Relaxed point defects in Al17P18H3 (R3m)

Each is one defect in a periodic cell, named by the atoms that it adds and removes. Nearby atoms may have rearranged, and its site needn't be the most stable one. Unless it was free, the lattice is the bulk crystal's, which may come from another functional.

Al in place of one H atom (Al35H5P36, charge -1, atomic moments summing to 0.2 μB), loosely relaxed in r2SCAN:
76
Lattice="-5.8186 -10.0782 0 -11.6373 0 0 0 -6.7188 -12.7474" pbc="T T T"
Al -7.722 -13.452 -12.73
Al -3.927 -13.474 -12.729
Al -7.777 -6.786 -12.727
Al -3.905 -6.74 -12.734
Al -11.669 -14.288 -12.628
P -11.655 -13.478 -10.411
P -13.583 -10.09 -10.367
P -9.704 -10.088 -10.357
P -3.876 -6.739 -10.355
P -15.535 -13.47 -10.345
P -7.765 -13.46 -10.345
P -5.825 -10.097 -10.338
P -7.783 -6.752 -10.348
P -11.651 -6.736 -10.341
Al -13.575 -14.586 -9.58
Al -9.72 -14.575 -9.582
Al -11.641 -11.227 -9.613
Al -7.773 -11.218 -9.602
Al -3.872 -11.223 -9.614
Al -5.822 -7.835 -9.615
Al -5.832 -14.58 -9.539
Al -9.721 -7.856 -9.537
Al -1.94 -7.854 -9.542
P -15.352 -11.294 -7.227
P -7.919 -11.285 -7.212
P -11.64 -11.228 -7.198
P -5.821 -7.663 -7.223
P -7.741 -4.493 -7.182
P -3.893 -4.486 -7.183
P -13.571 -7.847 -7.141
P -9.713 -7.846 -7.137
P -11.64 -4.486 -7.142
H -6.818 -10.656 -6.605
H -4.826 -10.651 -6.643
H -5.806 -8.948 -6.637
Al -13.52 -10.081 -6.33
Al -9.766 -10.078 -6.325
Al -11.646 -6.722 -6.301
Al -7.8 -6.698 -6.327
Al -3.848 -6.694 -6.331
Al -9.674 -3.416 -6.349
Al -5.821 -3.374 -6.342
Al -1.967 -3.412 -6.341
P -5.839 -10.096 -4.061
P -13.6 -10.111 -3.963
P -9.715 -10.101 -3.955
P -7.763 -6.744 -3.958
P -3.91 -6.743 -3.961
P -5.83 -3.383 -3.958
P -9.675 -3.341 -3.988
P -1.982 -3.343 -3.978
P -11.662 -6.698 -3.902
Al -15.604 -11.165 -3.168
Al -11.654 -11.219 -3.165
Al -7.707 -11.162 -3.166
Al -13.615 -7.872 -3.169
Al -9.7 -7.856 -3.164
Al -5.833 -7.941 -3.174
Al -7.769 -4.503 -3.165
Al -3.886 -4.505 -3.163
Al -11.638 -4.383 -3.205
H -11.789 -6.758 -1.359
H -11.669 -5.874 -0.968
P -11.604 -4.212 -0.867
P -13.797 -8.004 -0.809
P -9.527 -7.927 -0.8
P -5.83 -7.853 -0.78
P -7.743 -4.496 -0.774
P -3.863 -4.514 -0.771
P -5.828 -1.156 -0.784
P -9.707 -1.136 -0.774
P -1.974 -1.127 -0.774
Al -5.805 -3.385 -0.007
Al -9.67 -3.336 0
Al -1.938 -3.343 -0.011
Al -0.018 -0.025 -0.003

P in place of one Al atom (Al33H6P37, charge +2), loosely relaxed in r2SCAN:
76
Lattice="-5.8186 -10.0782 0 -11.6373 0 0 0 -6.7188 -12.7474" pbc="T T T"
Al -3.939 -13.419 -12.746
P -15.5 -13.465 -10.367
P -11.496 -13.534 -10.417
P -13.564 -10.104 -10.37
P -9.722 -10.073 -10.385
P -11.634 -6.735 -10.381
P -7.782 -6.719 -10.383
P -7.881 -13.522 -10.322
P -5.818 -10.093 -10.348
P -3.873 -6.595 -10.321
Al -13.509 -14.583 -9.559
Al -11.594 -11.253 -9.564
Al -7.809 -11.18 -9.602
Al -3.867 -11.222 -9.61
Al -9.704 -7.844 -9.559
Al -5.866 -7.817 -9.599
Al -5.802 -14.612 -9.544
P -9.763 -14.534 -9.55
Al -1.89 -7.847 -9.541
P -3.86 -4.493 -7.274
P -15.357 -11.289 -7.236
P -7.915 -11.278 -7.236
P -11.624 -11.199 -7.193
P -13.552 -7.854 -7.173
P -9.692 -7.838 -7.175
P -5.824 -7.664 -7.235
P -11.617 -4.49 -7.174
P -7.748 -4.485 -7.188
H -6.786 -10.648 -6.668
H -5.804 -8.955 -6.669
H -4.825 -10.637 -6.648
Al -11.662 -13.422 -6.398
Al -11.627 -6.726 -6.362
Al -3.832 -6.74 -6.378
Al -9.673 -3.403 -6.352
Al -1.906 -3.392 -6.379
Al -13.526 -10.084 -6.349
Al -9.747 -10.059 -6.345
Al -7.796 -6.686 -6.346
P -5.835 -10.084 -4.114
P -13.596 -10.109 -3.986
P -9.701 -10.103 -3.985
P -11.654 -6.72 -3.974
P -7.752 -6.725 -3.987
P -3.916 -6.718 -4.009
P -5.818 -3.374 -4.006
P -9.693 -3.349 -3.989
P -1.975 -3.348 -4.01
Al -13.606 -7.856 -3.278
Al -9.696 -7.851 -3.29
Al -11.649 -4.456 -3.279
Al -15.608 -11.157 -3.233
Al -11.641 -11.205 -3.199
Al -7.694 -11.15 -3.225
Al -5.837 -7.935 -3.228
Al -7.764 -4.49 -3.201
Al -3.887 -4.487 -3.2
P -13.747 -7.923 -0.883
P -9.579 -7.905 -0.899
P -11.648 -4.279 -0.886
P -5.834 -7.832 -0.805
P -7.756 -4.476 -0.79
P -3.882 -4.476 -0.808
P -9.704 -1.109 -0.832
P -5.815 -1.121 -0.787
P -1.949 -1.104 -0.803
H -12.62 -7.263 -0.355
H -11.644 -5.581 -0.354
H -10.693 -7.245 -0.349
Al -9.694 -10.083 -0.029
Al -5.818 -10.077 -0.03
Al -7.752 -6.717 -0.03
Al -5.815 -3.364 -0.007
Al -9.67 -3.309 -0.017
Al -1.987 -3.316 -0.002
Al -7.78 -0.047 -0.014

P in place of one Al atom (Al33H6P37, charge -2), loosely relaxed in r2SCAN:
76
Lattice="-5.8186 -10.0782 0 -11.6373 0 0 0 -6.7188 -12.7474" pbc="T T T"
Al -5.814 -16.777 -12.737
Al -3.925 -13.427 -12.69
Al -5.803 -10.082 -12.732
Al -9.639 -10.037 -12.721
Al -1.96 -10.024 -12.726
Al -7.782 -6.775 -12.743
Al -7.681 -13.421 -12.596
P -11.775 -13.403 -10.679
P -3.953 -6.761 -10.478
P -13.545 -10.055 -10.353
P -9.699 -10.1 -10.356
P -11.655 -6.695 -10.353
P -7.82 -6.741 -10.381
P -15.491 -13.497 -10.33
P -7.914 -13.544 -10.29
P -5.829 -10.102 -10.341
Al -7.752 -11.326 -9.674
Al -3.852 -11.23 -9.665
Al -5.846 -7.803 -9.666
Al -13.403 -14.585 -9.582
Al -5.895 -14.474 -9.612
Al -11.613 -11.316 -9.623
Al -9.735 -7.855 -9.582
Al -1.982 -7.77 -9.589
P -10.591 -14.897 -9.48
P -15.331 -11.279 -7.261
P -7.879 -11.287 -7.26
P -5.78 -7.612 -7.291
P -11.615 -11.221 -7.203
P -13.573 -7.813 -7.182
P -9.683 -7.833 -7.178
P -11.62 -4.454 -7.18
P -7.718 -4.454 -7.187
P -3.835 -4.439 -7.072
H -6.79 -10.574 -6.726
H -4.8 -10.61 -6.7
H -5.798 -8.901 -6.72
Al -13.497 -10.055 -6.392
Al -9.723 -10.079 -6.388
Al -11.629 -6.694 -6.397
Al -7.759 -6.666 -6.395
Al -9.66 -3.406 -6.38
Al -3.829 -6.622 -6.341
Al -5.766 -3.379 -6.339
Al -1.932 -3.394 -6.32
P -5.808 -10.065 -4.112
P -13.581 -10.093 -4.007
P -9.682 -10.107 -4.001
P -11.63 -6.715 -3.98
P -7.727 -6.722 -4.009
P -3.895 -6.732 -3.966
P -5.819 -3.365 -3.954
P -9.67 -3.341 -3.993
P -1.912 -3.322 -3.948
Al -9.664 -7.851 -3.267
Al -13.585 -7.85 -3.253
Al -11.64 -11.202 -3.203
Al -15.591 -11.149 -3.224
Al -7.654 -11.139 -3.212
Al -5.813 -7.928 -3.194
Al -11.612 -4.451 -3.247
Al -7.751 -4.489 -3.173
Al -3.853 -4.477 -3.205
P -13.735 -7.934 -0.871
P -9.489 -7.92 -0.89
P -11.611 -4.282 -0.869
P -5.816 -7.825 -0.8
P -7.742 -4.49 -0.784
P -3.855 -4.478 -0.796
P -9.706 -1.118 -0.827
P -5.829 -1.123 -0.824
P -1.91 -1.104 -0.827
H -12.617 -7.307 -0.275
H -10.632 -7.304 -0.346
H -11.6 -5.572 -0.305
Al -3.865 -0.058 -0.049

P in place of one Al atom (Al33H6P37, charge -4), relaxed in r2SCAN:
76
Lattice="-5.8186 -10.0782 0 -11.6373 0 0 0 -6.7188 -12.7474" pbc="T T T"
Al -15.146 -13.341 -12.688
P -11.68 -13.404 -10.394
P -7.844 -13.41 -10.398
P -9.757 -10.08 -10.351
P -11.719 -6.663 -10.417
P -7.895 -6.638 -10.435
P -3.951 -6.646 -10.378
P -15.551 -13.392 -10.341
P -13.606 -10.046 -10.348
P -5.898 -10.038 -10.347
Al -5.924 -7.75 -9.698
Al -13.566 -14.477 -9.578
Al -5.953 -14.489 -9.629
Al -9.751 -14.43 -9.573
Al -7.826 -11.253 -9.61
Al -11.677 -11.248 -9.561
Al -3.926 -11.148 -9.619
Al -9.796 -7.807 -9.624
Al -2.004 -7.777 -9.597
P -5.9 -7.577 -7.289
P -15.418 -11.251 -7.214
P -7.966 -11.24 -7.196
P -13.652 -7.791 -7.169
P -9.775 -7.808 -7.201
P -11.682 -4.452 -7.195
P -3.957 -4.45 -7.157
P -7.811 -4.429 -7.179
P -11.713 -11.154 -7.143
H -5.918 -8.885 -6.754
H -4.888 -10.606 -6.616
H -6.905 -10.611 -6.507
Al -7.881 -6.634 -6.353
Al -2.012 -3.388 -6.364
Al -11.697 -13.404 -6.331
Al -13.603 -10.013 -6.293
Al -9.813 -10.031 -6.324
Al -11.701 -6.681 -6.341
Al -3.929 -6.642 -6.3
Al -9.749 -3.392 -6.33
P -5.902 -10.097 -4.085
P -9.772 -10.077 -3.955
P -11.776 -6.76 -3.959
P -7.79 -6.691 -4.029
P -9.759 -3.358 -3.976
P -2.017 -3.355 -3.988
P -13.699 -10.088 -3.918
P -4.039 -6.732 -3.936
P -5.891 -3.337 -3.948
Al -9.733 -7.784 -3.285
Al -7.753 -11.162 -3.172
Al -11.699 -4.493 -3.25
Al -3.945 -4.494 -3.178
Al -15.707 -11.184 -3.128
Al -11.728 -11.176 -3.122
Al -7.825 -4.474 -3.096
Al -13.814 -7.885 -2.982
Al -5.946 -8.02 -2.944
P -15.839 -8.431 -1.077
P -9.214 -8.032 -0.97
P -11.663 -4.367 -0.855
P -7 -7.932 -0.84
P -7.747 -4.599 -0.769
P -3.925 -4.46 -0.78
P -9.884 -1.329 -0.766
P -2.033 -1.201 -0.788
P -13.111 -7.758 -0.74
P -5.983 -1.052 -0.746
H -11.684 -7.531 -0.623
H -11.782 -5.708 -0.425
H -9.718 -6.981 -0.168
Al -13.94 -9.908 -0.136
Al -5.932 -9.928 -0.129
Al -9.62 -3.492 -0.015
Al -2.008 -3.357 -0.001
Al -5.956 -3.346 -0.045
Al -3.95 -0.062 -0.023

P in place of one Al atom (Al33H6P37, charge -1, atomic moments summing to 0.4 μB), loosely relaxed in r2SCAN:
76
Lattice="-5.8186 -10.0782 0 -11.6373 0 0 0 -6.7188 -12.7474" pbc="T T T"
Al -3.916 -13.413 -12.726
Al -9.645 -10.041 -12.734
Al -1.959 -10.022 -12.731
Al -7.78 -6.77 -12.743
Al -7.661 -13.408 -12.643
P -11.623 -13.507 -10.463
P -15.491 -13.464 -10.363
P -13.52 -10.096 -10.358
P -9.695 -10.103 -10.366
P -5.808 -10.078 -10.357
P -3.894 -6.755 -10.426
P -11.637 -6.707 -10.364
P -7.803 -6.726 -10.378
P -7.827 -13.504 -10.334
Al -7.732 -11.291 -9.694
Al -3.85 -11.212 -9.655
Al -5.832 -7.803 -9.652
Al -13.49 -14.558 -9.575
Al -5.861 -14.499 -9.619
Al -11.581 -11.318 -9.575
Al -9.717 -7.858 -9.585
Al -1.933 -7.816 -9.578
P -4.83 -4.972 -9.24
P -15.34 -11.274 -7.258
P -7.893 -11.262 -7.284
P -5.806 -7.638 -7.278
P -11.62 -11.204 -7.182
P -13.572 -7.814 -7.18
P -9.69 -7.831 -7.183
P -11.634 -4.462 -7.196
P -7.763 -4.456 -7.183
P -3.916 -4.454 -7.144
H -6.784 -10.611 -6.704
H -4.807 -10.601 -6.702
H -5.814 -8.916 -6.68
Al -7.769 -13.456 -6.412
Al -13.512 -10.051 -6.376
Al -9.726 -10.065 -6.373
Al -11.628 -6.697 -6.393
Al -7.777 -6.666 -6.387
Al -3.853 -6.665 -6.35
Al -9.692 -3.395 -6.369
Al -5.835 -3.355 -6.339
P -5.814 -10.072 -4.115
P -13.585 -10.091 -3.998
P -9.683 -10.097 -3.996
P -11.629 -6.713 -3.981
P -7.729 -6.719 -4.009
P -3.894 -6.72 -3.981
P -5.826 -3.358 -3.961
P -9.684 -3.338 -3.992
P -1.949 -3.337 -4.021
Al -13.584 -7.844 -3.262
Al -9.663 -7.845 -3.262
Al -11.638 -4.444 -3.275
Al -11.637 -11.191 -3.197
Al -7.667 -11.153 -3.231
Al -15.594 -11.147 -3.225
Al -5.814 -7.927 -3.212
Al -7.76 -4.486 -3.185
Al -3.868 -4.471 -3.203
P -13.72 -7.924 -0.873
P -9.486 -7.905 -0.883
P -11.623 -4.283 -0.886
P -5.797 -7.83 -0.818
P -7.74 -4.473 -0.799
P -3.858 -4.461 -0.804
P -9.699 -1.118 -0.829
P -5.814 -1.1 -0.813
P -1.913 -1.106 -0.832
H -11.615 -5.585 -0.357
H -12.583 -7.311 -0.314
H -10.614 -7.271 -0.33
Al -17.445 -10.064 -0.004
Al -5.804 -3.344 -0.001
Al -3.85 -0.032 -0.029

P in place of one Al atom (Al33H6P37, charge -3, atomic moments summing to 0.5 μB), loosely relaxed in r2SCAN:
76
Lattice="-5.8186 -10.0782 0 -11.6373 0 0 0 -6.7188 -12.7474" pbc="T T T"
Al -15.227 -13.37 -12.683
Al -1.955 -10.007 -12.745
P -11.671 -13.415 -10.426
P -7.827 -13.412 -10.382
P -13.583 -10.041 -10.353
P -11.7 -6.659 -10.363
P -7.855 -6.662 -10.405
P -3.937 -6.65 -10.369
P -15.541 -13.406 -10.334
P -9.735 -10.096 -10.35
P -5.876 -10.06 -10.34
Al -5.892 -7.778 -9.672
Al -13.547 -14.483 -9.583
Al -5.939 -14.476 -9.592
Al -9.746 -14.43 -9.575
Al -11.662 -11.263 -9.571
Al -7.805 -11.258 -9.585
Al -3.899 -11.158 -9.625
Al -9.77 -7.825 -9.617
Al -1.997 -7.784 -9.582
P -5.886 -7.592 -7.272
P -15.408 -11.253 -7.224
P -11.701 -11.163 -7.156
P -7.954 -11.231 -7.182
P -13.647 -7.793 -7.168
P -9.768 -7.811 -7.202
P -11.674 -4.441 -7.174
P -7.807 -4.424 -7.186
P -3.943 -4.442 -7.163
H -4.881 -10.592 -6.652
H -5.896 -8.886 -6.708
H -6.892 -10.605 -6.492
Al -11.698 -6.677 -6.368
Al -7.873 -6.633 -6.376
Al -2.006 -3.377 -6.357
Al -11.688 -13.409 -6.343
Al -13.59 -10.022 -6.315
Al -9.811 -10.032 -6.33
Al -3.919 -6.632 -6.312
Al -9.737 -3.382 -6.322
P -5.906 -10.051 -4.062
P -9.776 -10.066 -3.957
P -11.776 -6.722 -3.985
P -7.82 -6.681 -4.048
P -4.035 -6.715 -3.954
P -9.754 -3.321 -3.962
P -5.88 -3.343 -3.959
P -2.011 -3.328 -3.981
P -13.683 -10.09 -3.943
Al -9.769 -7.773 -3.306
Al -11.694 -4.462 -3.253
Al -7.749 -11.132 -3.193
Al -3.928 -4.485 -3.185
Al -11.719 -11.186 -3.143
Al -15.697 -11.134 -3.113
Al -13.766 -7.863 -3.116
Al -7.821 -4.476 -3.137
Al -5.988 -7.952 -2.944
P -16.062 -8.398 -1.111
P -9.425 -7.998 -0.962
P -11.639 -4.356 -0.855
P -13.292 -7.856 -0.803
P -7.196 -7.828 -0.818
P -7.696 -4.716 -0.796
P -3.856 -4.449 -0.782
P -5.907 -1.15 -0.758
P -1.965 -1.096 -0.798
H -11.873 -7.6 -0.651
P -9.78 -1.327 -0.744
H -11.813 -5.682 -0.396
Al -13.778 -10.056 -0.085
H -9.945 -6.979 -0.135
Al -5.873 -9.898 -0.019
Al -9.565 -3.535 -0.002
Al -5.9 -3.433 -0.025
Al -3.942 -0.066 -0.001

P in place of one H atom (Al34H5P37, charge +2), loosely relaxed in r2SCAN:
76
Lattice="-5.8186 -10.0782 0 -11.6373 0 0 0 -6.7188 -12.7474" pbc="T T T"
Al -7.615 -13.371 -12.674
Al -9.607 -10.016 -12.743
Al -3.892 -6.799 -12.683
P -11.278 -13.687 -12.497
P -15.468 -13.458 -10.405
P -11.433 -13.502 -10.359
P -13.53 -10.094 -10.391
P -9.639 -10.07 -10.376
P -5.778 -10.089 -10.366
P -7.747 -6.756 -10.403
P -11.614 -6.73 -10.369
P -7.663 -13.436 -10.326
P -3.836 -6.753 -10.334
Al -13.552 -14.605 -9.644
Al -7.71 -11.19 -9.576
Al -3.833 -11.219 -9.638
Al -11.569 -11.148 -9.606
Al -5.803 -7.85 -9.605
Al -9.515 -14.626 -9.502
Al -5.743 -14.587 -9.544
Al -1.884 -7.86 -9.549
Al -9.688 -7.833 -9.55
P -15.33 -11.305 -7.272
P -7.685 -4.484 -7.252
P -7.875 -11.26 -7.203
P -11.589 -11.23 -7.227
P -13.55 -7.851 -7.167
P -9.69 -7.829 -7.162
P -5.813 -7.667 -7.235
P -11.595 -4.487 -7.162
P -3.831 -4.478 -7.158
H -4.802 -10.646 -6.708
H -5.776 -8.956 -6.66
H -6.778 -10.631 -6.587
Al -13.5 -10.096 -6.406
Al -7.784 -6.688 -6.357
Al -3.834 -6.7 -6.376
Al -9.63 -3.421 -6.399
Al -5.781 -3.37 -6.371
Al -1.904 -3.39 -6.355
Al -9.726 -10.052 -6.347
Al -11.629 -6.721 -6.35
P -5.835 -10.078 -4.135
P -13.591 -10.139 -4.047
P -9.716 -10.057 -3.957
P -7.788 -6.724 -3.969
P -3.948 -6.712 -4.022
P -9.667 -3.356 -4.032
P -5.817 -3.364 -3.991
P -1.968 -3.324 -3.989
P -11.71 -6.711 -3.93
Al -15.606 -11.167 -3.279
Al -13.684 -7.9 -3.331
Al -5.848 -7.932 -3.25
Al -11.636 -4.42 -3.315
Al -11.646 -11.201 -3.212
Al -7.697 -11.128 -3.248
Al -9.75 -7.806 -3.222
Al -7.752 -4.481 -3.208
Al -3.88 -4.485 -3.211
P -14.026 -8.127 -0.996
P -11.602 -4.084 -0.936
P -9.764 -1.151 -0.874
P -5.859 -7.855 -0.846
P -7.725 -4.466 -0.811
P -3.857 -4.482 -0.816
P -5.83 -1.099 -0.815
P -1.96 -1.052 -0.839
P -9.571 -7.806 -0.695
H -12.76 -7.559 -0.501
H -11.72 -5.565 -0.479
Al -5.823 -10.072 -0.007
Al -3.98 -6.716 -0.026
Al -5.787 -3.347 -0.017
Al -1.997 -3.27 -0.007
Al -7.851 -0.139 -0.03

P in place of one H atom (Al34H5P37, charge -2), loosely relaxed in r2SCAN:
76
Lattice="-5.8186 -10.0782 0 -11.6373 0 0 0 -6.7188 -12.7474" pbc="T T T"
H -11.928 -14.393 -12.632
H -10.735 -12.675 -12.459
P -10.637 -14.041 -12.052
P -15.599 -13.43 -10.407
P -7.788 -13.445 -10.426
P -9.778 -10.073 -10.43
P -5.876 -10.066 -10.373
P -13.633 -10.037 -10.416
P -11.677 -6.709 -10.385
P -7.82 -6.68 -10.416
P -3.908 -6.735 -10.412
P -11.857 -13.332 -9.991
Al -9.836 -14.504 -9.765
Al -7.837 -11.206 -9.684
Al -3.905 -11.192 -9.656
Al -5.869 -7.797 -9.672
Al -5.873 -14.537 -9.595
Al -9.727 -7.841 -9.618
Al -1.988 -7.825 -9.596
Al -13.71 -14.538 -9.527
Al -11.73 -11.117 -9.534
P -15.378 -11.273 -7.26
P -7.963 -11.284 -7.286
P -5.845 -7.613 -7.278
P -3.901 -4.46 -7.279
P -11.674 -11.124 -7.153
P -13.609 -7.809 -7.2
P -9.722 -7.824 -7.208
P -11.676 -4.462 -7.199
P -7.841 -4.481 -7.15
H -6.839 -10.641 -6.737
H -4.855 -10.618 -6.693
H -5.834 -8.906 -6.712
Al -11.667 -13.421 -6.474
Al -9.767 -10.04 -6.357
Al -11.666 -6.703 -6.386
Al -7.828 -6.677 -6.357
Al -3.867 -6.628 -6.381
Al -2.008 -3.411 -6.383
Al -13.57 -10.021 -6.339
Al -9.743 -3.389 -6.342
P -5.849 -10.072 -4.129
P -13.629 -10.065 -3.981
P -9.711 -10.097 -4.001
P -11.68 -6.7 -4.01
P -7.752 -6.711 -4.004
P -3.92 -6.707 -4.014
P -9.731 -3.326 -3.988
P -5.852 -3.349 -4.046
P -1.986 -3.34 -4.018
Al -9.719 -7.829 -3.292
Al -11.674 -11.192 -3.219
Al -7.699 -11.158 -3.224
Al -15.626 -11.137 -3.209
Al -5.827 -7.921 -3.228
Al -13.624 -7.824 -3.168
Al -7.785 -4.46 -3.219
Al -3.916 -4.465 -3.212
Al -11.674 -4.437 -3.186
P -9.366 -8.034 -0.992
P -11.66 -4.428 -0.889
P -13.621 -7.825 -0.845
P -5.754 -7.834 -0.841
P -7.788 -4.464 -0.822
P -3.897 -4.461 -0.818
P -1.905 -1.171 -0.835
P -9.697 -1.111 -0.823
P -5.843 -1.086 -0.823
Al -13.636 -10.006 -0.08
Al -15.478 -6.731 -0.062
Al -7.658 -6.733 -0.07
Al -13.53 -3.389 -0.075
Al -9.795 -3.342 -0.102
Al -3.814 -0.09 -0.062
Al -5.821 -10.074 -0.049
Al -5.844 -3.339 -0.047

P in place of one H atom (Al34H5P37, charge +1, atomic moments summing to 0.5 μB), loosely relaxed in r2SCAN:
76
Lattice="-5.8186 -10.0782 0 -11.6373 0 0 0 -6.7188 -12.7474" pbc="T T T"
Al -7.723 -13.369 -12.699
Al -3.785 -6.776 -12.745
P -11.348 -14.685 -12.161
P -15.482 -13.462 -10.401
P -13.538 -10.114 -10.401
P -9.645 -10.054 -10.41
P -5.791 -10.079 -10.368
P -3.796 -6.773 -10.36
P -11.614 -6.725 -10.371
P -7.737 -6.726 -10.391
P -11.516 -13.523 -10.335
P -7.717 -13.441 -10.338
Al -11.564 -11.175 -9.661
Al -13.553 -14.594 -9.571
Al -5.773 -14.572 -9.562
Al -7.73 -11.191 -9.605
Al -3.847 -11.221 -9.642
Al -1.872 -7.883 -9.556
Al -9.68 -7.829 -9.575
Al -5.785 -7.828 -9.632
Al -9.579 -14.634 -9.502
P -15.337 -11.303 -7.267
P -11.594 -11.242 -7.257
P -5.828 -7.657 -7.254
P -7.883 -11.274 -7.223
P -13.552 -7.859 -7.173
P -9.692 -7.843 -7.183
P -11.608 -4.485 -7.173
P -7.724 -4.487 -7.19
P -3.841 -4.482 -7.152
H -4.797 -10.629 -6.692
H -5.78 -8.953 -6.696
H -6.789 -10.636 -6.616
Al -13.493 -10.104 -6.407
Al -9.735 -10.068 -6.362
Al -11.626 -6.724 -6.375
Al -3.846 -6.704 -6.391
Al -9.661 -3.409 -6.361
Al -5.796 -3.372 -6.369
Al -7.803 -6.7 -6.339
Al -1.913 -3.398 -6.349
P -5.828 -10.078 -4.126
P -13.584 -10.125 -4.041
P -9.705 -10.076 -3.975
P -11.699 -6.716 -3.974
P -7.812 -6.73 -3.953
P -3.976 -6.705 -4.042
P -5.831 -3.364 -3.99
P -9.695 -3.339 -3.996
P -1.956 -3.338 -3.984
Al -13.686 -7.866 -3.384
Al -11.641 -4.45 -3.268
Al -11.636 -11.201 -3.207
Al -15.595 -11.141 -3.236
Al -7.682 -11.144 -3.231
Al -5.867 -7.931 -3.237
Al -9.773 -7.836 -3.198
Al -7.771 -4.478 -3.197
Al -3.887 -4.479 -3.215
P -13.926 -7.873 -1.021
P -11.575 -4.266 -0.879
P -5.914 -7.84 -0.835
P -3.878 -4.464 -0.819
P -7.737 -4.442 -0.806
P -5.764 -1.091 -0.821
P -1.874 -1.134 -0.832
P -9.621 -1.014 -0.835
P -9.618 -7.839 -0.723
H -12.938 -6.907 -0.726
H -11.45 -5.582 -0.374
Al -17.42 -10.071 -0.019
Al -13.471 -9.994 -0.013
Al -4.054 -6.687 -0.03
Al -5.803 -3.325 -0.024
Al -1.948 -3.341 -0.025
Al -9.612 -3.223 -0.04

P in place of one H atom (Al34H5P37, charge -1, atomic moments summing to 0.5 μB), loosely relaxed in r2SCAN:
76
Lattice="-5.8186 -10.0782 0 -11.6373 0 0 0 -6.7188 -12.7474" pbc="T T T"
H -10.869 -12.491 -12.61
P -10.799 -13.849 -12.129
P -7.78 -13.46 -10.404
P -15.562 -13.447 -10.409
P -13.611 -10.068 -10.414
P -9.752 -10.08 -10.437
P -5.86 -10.079 -10.374
P -11.669 -6.722 -10.39
P -7.807 -6.713 -10.42
P -3.904 -6.719 -10.398
P -11.711 -13.426 -10.031
Al -7.819 -11.211 -9.668
Al -3.896 -11.207 -9.653
Al -5.858 -7.816 -9.656
Al -13.672 -14.585 -9.563
Al -9.717 -14.56 -9.576
Al -5.845 -14.557 -9.592
Al -11.68 -11.139 -9.565
Al -9.728 -7.849 -9.611
Al -1.971 -7.84 -9.597
P -15.37 -11.286 -7.264
P -7.948 -11.288 -7.275
P -5.837 -7.637 -7.267
P -11.654 -11.174 -7.177
P -13.591 -7.834 -7.202
P -9.715 -7.834 -7.207
P -11.646 -4.474 -7.198
P -7.788 -4.488 -7.178
P -3.867 -4.486 -7.179
H -6.83 -10.636 -6.726
H -4.845 -10.641 -6.682
H -5.825 -8.932 -6.704
Al -11.646 -13.439 -6.408
Al -13.552 -10.052 -6.356
Al -9.761 -10.051 -6.357
Al -11.657 -6.715 -6.385
Al -7.82 -6.691 -6.357
Al -3.854 -6.683 -6.359
Al -9.706 -3.403 -6.358
Al -1.958 -3.403 -6.361
P -5.858 -10.078 -4.132
P -13.625 -10.078 -3.996
P -9.72 -10.089 -3.991
P -11.692 -6.699 -4.005
P -7.773 -6.722 -3.992
P -3.931 -6.721 -4.002
P -5.852 -3.356 -4.012
P -9.716 -3.332 -4.004
P -1.989 -3.336 -4.007
Al -9.745 -7.825 -3.269
Al -11.675 -11.191 -3.211
Al -7.706 -11.156 -3.22
Al -15.628 -11.142 -3.228
Al -5.841 -7.932 -3.226
Al -13.633 -7.837 -3.195
Al -7.791 -4.473 -3.209
Al -3.911 -4.478 -3.209
Al -11.669 -4.43 -3.222
P -9.443 -7.998 -0.913
P -13.684 -7.842 -0.867
P -11.668 -4.294 -0.93
P -5.792 -7.832 -0.837
P -7.796 -4.471 -0.816
P -3.907 -4.461 -0.817
P -9.7 -1.089 -0.839
P -5.85 -1.093 -0.817
P -1.936 -1.136 -0.828
Al -5.828 -10.071 -0.05
Al -13.635 -10.02 -0.079
H -12.107 -7.463 -0.065
Al -3.882 -6.724 -0.063
Al -1.932 -3.356 -0.072
Al -9.767 -3.305 -0.102
Al -7.689 -6.728 -0.045
Al -5.853 -3.345 -0.046
Al -3.848 -0.08 -0.043
